Relaxed structures from a DFT study of N on As's site at the As core of the Lomer edge dislocation in GaAs (F-43m)

They can include metastable forms and reference structures, such as a clean host or a free molecule. Learned potentials proposed many of the starting structures, and made any amorphous part.

The defect in the dipole's cell (As279Ga280N), relaxed in r2SCAN:
560
Lattice="19.9079 -20.1493 -2.0116 19.9108 20.1493 1.9971 0 0 16.0337" pbc="T T T"
Ga 27.783 -0.607 -0.054
Ga 19.981 -17.988 -0.007
As 22.07 -16.554 -0.009
As 18.112 -16.487 -0.008
Ga 20.44 -12.25 -0.008
Ga 24.43 -12.283 -0.011
Ga 16.542 -12.153 -0.006
Ga 12.631 -11.99 -0.005
As 26.506 -10.883 -0.013
As 18.526 -10.761 -0.007
As 22.45 -10.813 -0.01
As 10.616 -10.683 -0.004
As 14.636 -10.687 -0.006
Ga 8.633 -6.68 -0.003
Ga 12.593 -6.681 -0.006
Ga 16.487 -6.572 -0.007
Ga 20.347 -6.485 -0.01
Ga 24.341 -6.484 -0.015
Ga 28.403 -6.42 -0.03
Ga 32.605 -6.343 0.018
As 10.614 -5.364 -0.004
As 6.729 -5.227 -0.003
As 14.497 -5.228 -0.005
As 18.34 -5.041 -0.008
As 22.292 -5.033 -0.01
As 26.31 -4.986 -0.016
As 30.463 -4.889 -0.048
Ga 9.403 -1.239 -0.005
Ga 11.835 -1.239 -0.005
Ga 5.57 -0.821 -0.002
Ga 15.67 -0.82 -0.008
Ga 1.571 -0.735 -0.002
Ga 19.675 -0.741 -0.01
Ga 23.7 -0.697 -0.018
Ga 37.377 -0.661 -0.004
As 34.659 -4.849 0.068
Ga 33.388 -0.741 0.337
As 19.6 -19.384 2
Ga 18.307 -15.087 2.001
Ga 22.269 -15.136 1.998
As 20.339 -13.667 1.999
As 24.354 -13.732 1.996
As 16.476 -13.527 2
Ga 18.52 -9.37 1.998
Ga 22.44 -9.373 1.996
Ga 26.48 -9.403 1.994
Ga 30.519 -9.395 1.993
Ga 10.614 -9.341 2
Ga 14.621 -9.342 1.999
As 8.608 -8.022 2.001
As 12.621 -8.022 1.999
As 16.57 -7.94 1.999
As 20.457 -7.906 1.997
As 24.446 -7.935 1.995
As 28.487 -7.885 1.994
Ga 10.617 -4.031 2
Ga 6.854 -3.867 2.001
Ga 14.381 -3.868 2
Ga 29.895 -3.689 1.993
Ga 18.139 -3.63 1.997
Ga 22.079 -3.607 1.996
Ga 26.085 -3.551 1.994
Ga 34.754 -3.166 1.99
As 8.796 -2.512 2
As 12.44 -2.513 2
As 5.138 -2.212 2.003
As 16.099 -2.212 1.998
As 20.02 -2.146 1.997
As 23.988 -2.114 1.995
As 37.079 -2.075 1.99
As 28.044 -2.01 1.994
N 33.501 -1.694 1.992
Ga 8.196 1.915 2.002
Ga 13.05 1.916 1.998
Ga 4.075 2.105 2.003
Ga 17.174 2.104 1.996
Ga 21.184 2.151 1.996
Ga 25.125 2.208 1.996
Ga 35.986 2.229 1.991
Ga 28.806 2.656 1.993
Ga 32.276 2.657 1.992
As 10.623 3.117 2
As 6.257 3.476 2.001
As 14.991 3.475 1.998
As 19.092 3.591 1.997
As 23.064 3.638 1.996
As 26.783 3.915 1.994
As 34.298 3.919 1.992
As 30.54 4.253 1.993
Ga 8.602 7.726 2
Ga 12.638 7.732 2
Ga 16.709 7.879 1.998
Ga 20.698 7.91 1.997
Ga 24.6 8.002 1.995
Ga 28.517 8.154 1.994
As 10.617 9.255 2
As 14.63 9.284 1.999
As 18.684 9.354 2
As 22.614 9.395 1.996
As 26.51 9.46 1.995
Ga 24.647 13.581 1.994
Ga 20.772 13.68 1.997
Ga 16.729 13.76 2.036
As 18.831 15.14 2.003
As 22.792 15.112 1.997
Ga 33.385 -0.743 3.647
As 34.66 -4.849 3.915
As 31.829 1.22 3.936
Ga 19.973 -17.994 4.006
As 22.062 -16.557 4.003
As 18.093 -16.507 4.002
Ga 20.438 -12.251 4.005
Ga 24.429 -12.284 4.002
Ga 16.54 -12.153 4.003
Ga 12.629 -11.993 4.002
As 26.506 -10.884 4.002
As 18.526 -10.762 4.004
As 22.449 -10.814 4.002
As 10.616 -10.684 4.004
As 14.634 -10.688 4.004
Ga 8.633 -6.681 4.007
Ga 12.593 -6.681 4.005
Ga 16.487 -6.573 4.004
Ga 20.347 -6.485 4.002
Ga 24.341 -6.483 4.004
Ga 28.403 -6.419 4.017
Ga 32.607 -6.343 3.967
As 10.614 -5.364 4.005
As 6.73 -5.227 4.006
As 14.497 -5.228 4.004
As 18.34 -5.041 4.002
As 22.292 -5.033 4.002
As 26.311 -4.986 4.004
As 30.463 -4.888 4.034
Ga 9.403 -1.238 4.005
Ga 11.835 -1.239 4.005
Ga 5.57 -0.82 4.007
Ga 15.67 -0.82 4.003
Ga 1.571 -0.734 4.009
Ga 19.675 -0.741 4.003
Ga 23.7 -0.697 4.009
Ga 37.376 -0.661 3.985
Ga 27.784 -0.606 4.042
As 7.763 0.535 4.006
As 13.478 0.535 4.003
As 3.702 0.703 4.008
As 17.545 0.699 4.002
As 21.569 0.748 4.002
As 25.598 0.814 4.002
As 35.481 0.847 3.975
As 29.317 1.297 3.972
Ga 10.623 4.643 4.005
Ga 6.412 4.917 4.007
Ga 14.832 4.919 4.003
Ga 18.881 5.016 4.002
Ga 22.847 5.057 4.001
Ga 26.685 5.293 3.997
Ga 34.375 5.29 3.992
Ga 30.535 5.555 3.993
As 8.588 6.224 4.005
As 12.654 6.226 4.004
As 16.793 6.424 4.003
As 20.81 6.484 4.001
As 24.671 6.622 3.998
As 28.525 6.819 3.999
As 32.539 6.824 3.995
Ga 14.647 10.772 4.003
Ga 18.682 10.804 4.002
Ga 22.613 10.79 4
Ga 26.519 10.807 4
As 24.569 12.211 3.999
As 12.626 12.284 4.004
As 16.67 12.25 4.003
As 20.674 12.255 4.001
Ga 23.004 16.525 4.001
Ga 19.055 16.572 4.002
As 21.131 18.012 4.001
As 32.852 -1.997 5.848
As 19.563 -19.401 6.003
Ga 18.295 -15.101 6.008
Ga 22.263 -15.139 6.008
As 20.33 -13.675 6.007
As 24.35 -13.734 6.006
As 16.47 -13.535 6.005
Ga 18.519 -9.371 6.009
Ga 22.442 -9.372 6.007
Ga 26.484 -9.4 6.009
Ga 30.531 -9.383 5.996
Ga 10.614 -9.344 6.01
Ga 14.619 -9.345 6.009
As 8.608 -8.024 6.011
As 12.62 -8.024 6.009
As 16.569 -7.942 6.009
As 20.458 -7.907 6.007
As 24.449 -7.935 6.009
As 28.493 -7.884 6.022
Ga 10.616 -4.03 6.009
Ga 6.848 -3.865 6.01
Ga 14.384 -3.866 6.008
Ga 18.15 -3.628 6.006
Ga 22.112 -3.599 6.005
Ga 26.197 -3.522 6.006
Ga 34.823 -3.512 5.986
Ga 30.542 -3.31 5.99
As 8.793 -2.511 6.008
As 12.44 -2.513 6.01
As 5.128 -2.213 6.01
As 16.104 -2.213 6.006
As 20.036 -2.147 6.006
As 24.04 -2.119 6.007
As 36.998 -2.101 5.982
As 28.204 -2.03 6.012
Ga 8.192 1.915 6.011
Ga 13.049 1.916 6.008
Ga 4.069 2.104 6.014
Ga 17.175 2.104 6.006
Ga 21.185 2.151 6.007
Ga 25.124 2.207 6.009
Ga 35.951 2.206 5.987
Ga 28.812 2.646 5.976
Ga 32.289 2.592 5.955
As 10.622 3.117 6.01
As 6.253 3.475 6.011
As 14.991 3.476 6.008
As 19.092 3.591 6.006
As 23.064 3.64 6.006
As 26.789 3.909 5.994
As 34.282 3.906 5.991
As 30.565 4.219 5.973
Ga 8.602 7.726 6.011
Ga 12.638 7.732 6.008
Ga 16.709 7.88 6.007
Ga 20.698 7.91 6.005
Ga 24.6 8.001 6.003
Ga 28.516 8.154 6.003
As 10.617 9.255 6.01
As 14.63 9.284 6.008
As 18.684 9.353 6.004
As 22.614 9.394 6.004
As 26.51 9.459 6.004
Ga 24.648 13.579 6.005
Ga 20.773 13.679 6.006
Ga 16.729 13.759 5.971
As 18.831 15.14 6
As 22.793 15.11 6.005
Ga 33.24 -0.636 7.935
Ga 19.954 -18.006 8.009
As 22.048 -16.565 8.008
As 18.072 -16.52 8.009
Ga 20.436 -12.254 8.01
Ga 24.431 -12.282 8.01
Ga 16.535 -12.16 8.011
Ga 12.626 -12.003 8.012
As 26.509 -10.881 8.013
As 18.522 -10.767 8.011
As 22.448 -10.815 8.01
As 10.616 -10.69 8.013
As 14.63 -10.695 8.011
Ga 8.635 -6.68 8.014
Ga 12.595 -6.68 8.012
Ga 16.491 -6.57 8.011
Ga 20.358 -6.481 8.009
Ga 24.367 -6.469 8.008
Ga 28.47 -6.355 8.006
Ga 32.589 -6.353 8.002
As 10.615 -5.363 8.013
As 6.731 -5.227 8.014
As 14.5 -5.228 8.012
As 18.347 -5.041 8.01
As 22.307 -5.03 8.009
As 26.345 -4.973 8.009
As 34.698 -4.954 8
As 30.532 -4.828 7.992
Ga 9.4 -1.238 8.013
Ga 11.834 -1.237 8.013
Ga 5.559 -0.821 8.015
Ga 15.673 -0.82 8.011
Ga 1.548 -0.739 8.015
Ga 19.681 -0.74 8.01
Ga 23.714 -0.697 8.011
Ga 37.33 -0.699 7.994
Ga 27.808 -0.62 8.015
As 7.756 0.533 8.014
As 13.479 0.534 8.012
As 3.686 0.698 8.016
As 17.548 0.699 8.01
As 21.575 0.748 8.01
As 25.611 0.814 8.01
As 35.435 0.816 7.988
As 29.286 1.33 7.999
As 31.773 1.32 7.997
Ga 10.622 4.644 8.014
Ga 6.409 4.916 8.016
Ga 14.831 4.921 8.012
Ga 18.881 5.017 8.01
Ga 22.847 5.058 8.009
Ga 26.689 5.286 8
Ga 34.368 5.28 7.996
Ga 30.543 5.527 7.984
As 8.586 6.224 8.015
As 12.654 6.228 8.013
As 16.793 6.425 8.011
As 20.81 6.485 8.009
As 24.675 6.619 8.005
As 28.536 6.802 7.997
As 32.535 6.816 8
Ga 14.643 10.788 8.005
Ga 18.673 10.815 7.999
Ga 22.614 10.788 8.009
Ga 26.522 10.802 8.011
As 24.571 12.208 8.01
As 12.629 12.312 7.998
As 16.664 12.273 7.984
As 20.675 12.255 8.009
Ga 22.989 16.525 8.008
Ga 19.015 16.57 8.006
As 21.105 18.007 8.007
As 19.563 -19.402 10.016
Ga 18.294 -15.102 10.011
Ga 22.263 -15.14 10.01
As 20.329 -13.676 10.011
As 24.35 -13.736 10.01
As 16.47 -13.536 10.017
Ga 18.523 -9.369 10.013
Ga 22.449 -9.368 10.011
Ga 26.501 -9.381 10.011
Ga 30.531 -9.381 10.01
Ga 10.615 -9.343 10.016
Ga 14.621 -9.344 10.013
As 8.609 -8.024 10.017
As 12.621 -8.024 10.015
As 16.571 -7.941 10.014
As 20.462 -7.905 10.012
As 24.457 -7.928 10.011
As 28.514 -7.856 10.01
Ga 10.616 -4.03 10.017
Ga 6.848 -3.865 10.018
Ga 14.384 -3.866 10.016
Ga 18.153 -3.627 10.013
Ga 22.12 -3.597 10.012
Ga 26.213 -3.514 10.011
Ga 34.837 -3.507 10.009
Ga 30.548 -3.346 10.01
As 8.793 -2.512 10.017
As 12.44 -2.512 10.017
As 5.126 -2.213 10.019
As 16.106 -2.213 10.014
As 20.04 -2.148 10.014
As 24.047 -2.118 10.012
As 36.999 -2.108 10.007
As 28.22 -2.027 10.011
As 32.84 -2.01 10.009
Ga 8.188 1.914 10.019
Ga 13.049 1.917 10.016
Ga 4.06 2.101 10.021
Ga 17.174 2.105 10.014
Ga 21.184 2.151 10.013
Ga 25.121 2.206 10.013
Ga 35.921 2.189 10.007
Ga 28.797 2.664 10.011
Ga 32.266 2.653 10.01
As 10.62 3.117 10.018
As 6.247 3.473 10.019
As 14.99 3.477 10.016
As 19.091 3.592 10.015
As 23.061 3.641 10.014
As 26.775 3.919 10.011
As 34.281 3.917 10.009
As 30.535 4.254 10.01
Ga 8.606 7.731 10.017
Ga 12.639 7.738 10.015
Ga 16.709 7.885 10.013
Ga 20.696 7.914 10.01
Ga 24.604 7.996 10.012
Ga 28.527 8.132 10.011
As 10.621 9.263 10.016
As 14.631 9.292 10.011
As 18.682 9.361 10.007
As 22.618 9.392 10.012
As 26.521 9.445 10.011
Ga 24.649 13.581 10.012
Ga 16.767 13.701 10.011
Ga 20.777 13.681 10.013
As 18.83 15.134 10.011
As 22.794 15.111 10.013
Ga 19.972 -17.994 12.013
As 22.061 -16.558 12.014
As 18.092 -16.508 12.017
Ga 20.439 -12.251 12.013
Ga 24.431 -12.282 12.011
Ga 16.541 -12.153 12.018
Ga 12.63 -11.993 12.021
As 26.51 -10.881 12.008
As 18.526 -10.762 12.016
As 22.45 -10.814 12.012
As 10.616 -10.684 12.021
As 14.634 -10.688 12.018
Ga 8.635 -6.681 12.021
Ga 12.595 -6.681 12.019
Ga 16.491 -6.571 12.018
Ga 20.357 -6.482 12.016
Ga 24.367 -6.469 12.014
Ga 28.469 -6.356 12.014
Ga 32.589 -6.353 12.017
As 10.615 -5.364 12.02
As 6.731 -5.227 12.021
As 14.5 -5.228 12.019
As 18.347 -5.041 12.017
As 22.307 -5.031 12.015
As 26.345 -4.973 12.013
As 34.698 -4.954 12.017
As 30.532 -4.827 12.028
Ga 9.4 -1.238 12.021
Ga 11.834 -1.237 12.021
Ga 5.559 -0.822 12.024
Ga 15.673 -0.82 12.018
Ga 1.548 -0.74 12.025
Ga 19.681 -0.741 12.017
Ga 23.714 -0.697 12.014
Ga 37.33 -0.699 12.021
Ga 27.808 -0.62 12.007
As 7.756 0.533 12.023
As 13.479 0.534 12.019
As 3.686 0.698 12.025
As 17.548 0.699 12.017
As 21.575 0.747 12.016
As 25.611 0.814 12.016
As 35.435 0.816 12.026
As 29.285 1.33 12.022
As 31.773 1.32 12.022
Ga 10.623 4.646 12.021
Ga 6.411 4.917 12.022
Ga 14.831 4.924 12.019
Ga 18.879 5.02 12.018
Ga 22.844 5.061 12.017
Ga 26.688 5.286 12.022
Ga 34.368 5.28 12.021
Ga 30.543 5.527 12.036
As 8.589 6.226 12.021
As 12.655 6.232 12.02
As 16.792 6.43 12.019
As 20.806 6.491 12.018
As 24.674 6.619 12.019
As 28.536 6.802 12.024
As 32.535 6.815 12.018
Ga 14.645 10.778 12.02
Ga 18.686 10.798 12.019
Ga 22.615 10.789 12.016
Ga 26.523 10.802 12.012
As 16.68 12.241 12.02
As 24.573 12.208 12.014
As 12.632 12.298 12.021
As 20.676 12.255 12.017
Ga 22.987 16.525 12.017
Ga 19.017 16.561 12.019
As 21.102 18.005 12.017
Ga 33.24 -0.636 12.083
As 19.6 -19.384 14.019
Ga 18.307 -15.087 14.017
Ga 22.269 -15.136 14.018
As 20.339 -13.667 14.018
As 24.355 -13.732 14.017
As 16.476 -13.527 14.022
Ga 18.521 -9.37 14.021
Ga 22.442 -9.373 14.017
Ga 26.484 -9.401 14.012
Ga 30.531 -9.384 14.024
Ga 10.615 -9.341 14.025
Ga 14.621 -9.343 14.023
As 8.608 -8.023 14.026
As 12.621 -8.023 14.024
As 16.571 -7.94 14.022
As 20.459 -7.906 14.019
As 24.449 -7.935 14.014
As 28.493 -7.885 13.999
Ga 10.616 -4.031 14.025
Ga 6.848 -3.866 14.026
Ga 14.384 -3.867 14.024
Ga 18.15 -3.628 14.021
Ga 22.112 -3.6 14.019
Ga 26.197 -3.522 14.015
Ga 34.822 -3.511 14.031
Ga 30.542 -3.31 14.03
As 8.793 -2.512 14.025
As 12.44 -2.514 14.024
As 5.128 -2.213 14.028
As 16.104 -2.213 14.022
As 20.036 -2.148 14.021
As 24.039 -2.12 14.018
As 36.998 -2.101 14.033
As 28.204 -2.03 14.01
Ga 8.193 1.915 14.026
Ga 13.05 1.917 14.023
Ga 4.069 2.103 14.027
Ga 17.174 2.105 14.021
Ga 21.184 2.152 14.019
Ga 25.123 2.208 14.016
Ga 35.95 2.206 14.026
Ga 28.812 2.646 14.045
As 10.623 3.118 14.024
As 6.253 3.475 14.026
As 14.991 3.477 14.023
As 19.092 3.593 14.021
As 23.063 3.641 14.02
As 26.789 3.909 14.028
As 34.282 3.905 14.027
As 30.565 4.219 14.047
Ga 8.607 7.731 14.026
Ga 12.639 7.738 14.026
Ga 16.708 7.885 14.026
Ga 20.694 7.915 14.026
Ga 24.599 8.002 14.02
Ga 28.516 8.154 14.019
As 10.621 9.263 14.027
As 14.63 9.292 14.029
As 18.681 9.362 14.032
As 22.613 9.395 14.021
As 26.51 9.459 14.019
Ga 24.65 13.579 14.018
Ga 16.767 13.701 14.029
Ga 20.777 13.68 14.023
As 18.83 15.134 14.026
As 22.795 15.11 14.021
Ga 32.289 2.592 14.065
As 32.852 -1.996 14.171
As 7.763 0.535 16.031
As 13.478 0.534 16.027
As 3.702 0.702 16.033
As 17.544 0.699 16.025
As 21.568 0.748 16.024
As 25.598 0.814 16.022
As 35.482 0.847 16.04
As 29.317 1.296 16.048
Ga 10.624 4.644 16.029
Ga 6.412 4.917 16.03
Ga 14.832 4.92 16.028
Ga 18.881 5.017 16.026
Ga 22.847 5.057 16.025
Ga 26.685 5.293 16.025
Ga 34.375 5.29 16.025
Ga 30.535 5.555 16.027
As 8.589 6.224 16.029
As 12.655 6.228 16.028
As 16.793 6.425 16.027
As 20.81 6.484 16.027
As 24.671 6.623 16.025
As 28.525 6.819 16.023
As 32.539 6.824 16.023
Ga 14.643 10.788 16.036
Ga 18.672 10.815 16.04
Ga 22.612 10.79 16.025
Ga 26.519 10.807 16.023
As 24.569 12.211 16.024
As 12.629 12.312 16.044
As 20.674 12.256 16.027
Ga 22.989 16.524 16.026
Ga 19.015 16.57 16.031
As 21.105 18.006 16.028
As 31.829 1.22 16.083
As 16.663 12.274 16.056
